MgZn2SbAs (C2/m)

This crystal was derived from MgZn2P2 (P-3m1; itself a constructed crystal) by replacing P by As, then replacing 50% of the As by Sb in an ordered pattern.

Our DFT code relaxed the cell in PBEsol, with our DFT code's soft PAW datasets, plane waves to 420 eV, Gaussian smearing of 0.1 eV. That geometry also served for the hybrid HSE06 (our DFT code) and r2SCAN (GPAW). A copy was also relaxed with the machine-learned potential SevenNet-0.

Computing times, on virtual CPUs of a shared AMD EPYC server
Method | k-points | One run
PBEsol (our DFT code) | 8×8×8 | 2.4 min on 1 CPU
r2SCAN (GPAW) | 8×8×8 | not given
mTASK (VASP) | 8×8×8 | not given
HSE06 (our DFT code) | 8×8×8 | 77 s on 16 CPUs
SevenNet-0 | n/a | under 1 s on 1 CPU
One run is the wall time to compute the 10-atom cell from scratch, at fixed geometry with those k-points, plus any analysis of its bands, orbitals and charges, which differs between methods.

A machine-learned potential finds that this structure, once disturbed, distorts and gains at least 5 meV per atom. HSE06 tends to make a metal's bands too wide and its moments too large, so a GGA is often nearer to measurement. The density of states is a broadened average over interpolated bands, and can be 20% or more from the value at the Fermi level itself.

The crystal is monoclinic (C2/m). Its primitive cell in extended XYZ format, in Å:
10
Lattice="-2.0792 3.6013 0 -6.2886 -3.6307 0.0166 2.0912 3.6082 6.9251" pbc="T T T"
Mg 0 0 0
Mg -4.184 -0.015 0.008
Sb 0.007 2.405 5.283
Sb -6.284 1.174 1.658
As -4.122 2.422 5.274
As -2.154 1.157 1.667
Zn -0.146 2.317 2.577
Zn -4.101 2.434 2.657
Zn -6.131 1.262 4.365
Zn -2.176 1.145 4.284

Property | Method and value
Formation energy (eV/atom) | PBEsol gives −0.187, SevenNet-0 gives −0.208
Volume per atom (Å³) | PBEsol gives 20.94, SevenNet-0 gives 22.08
Bulk modulus (GPa) | SevenNet-0 gives 51
Density of states within 0.4 eV of E_F (states/eV per atom) | PBEsol gives 0.14, HSE06 gives 0.05, r2SCAN gives 0.08

It has no band gap in PBEsol. It has none in HSE06 either. mTASK in the program VASP disagrees on the band gap, giving 0.49 eV.

At 0 K, SevenNet-0 finds no imaginary vibration in a supercell of 20 atoms.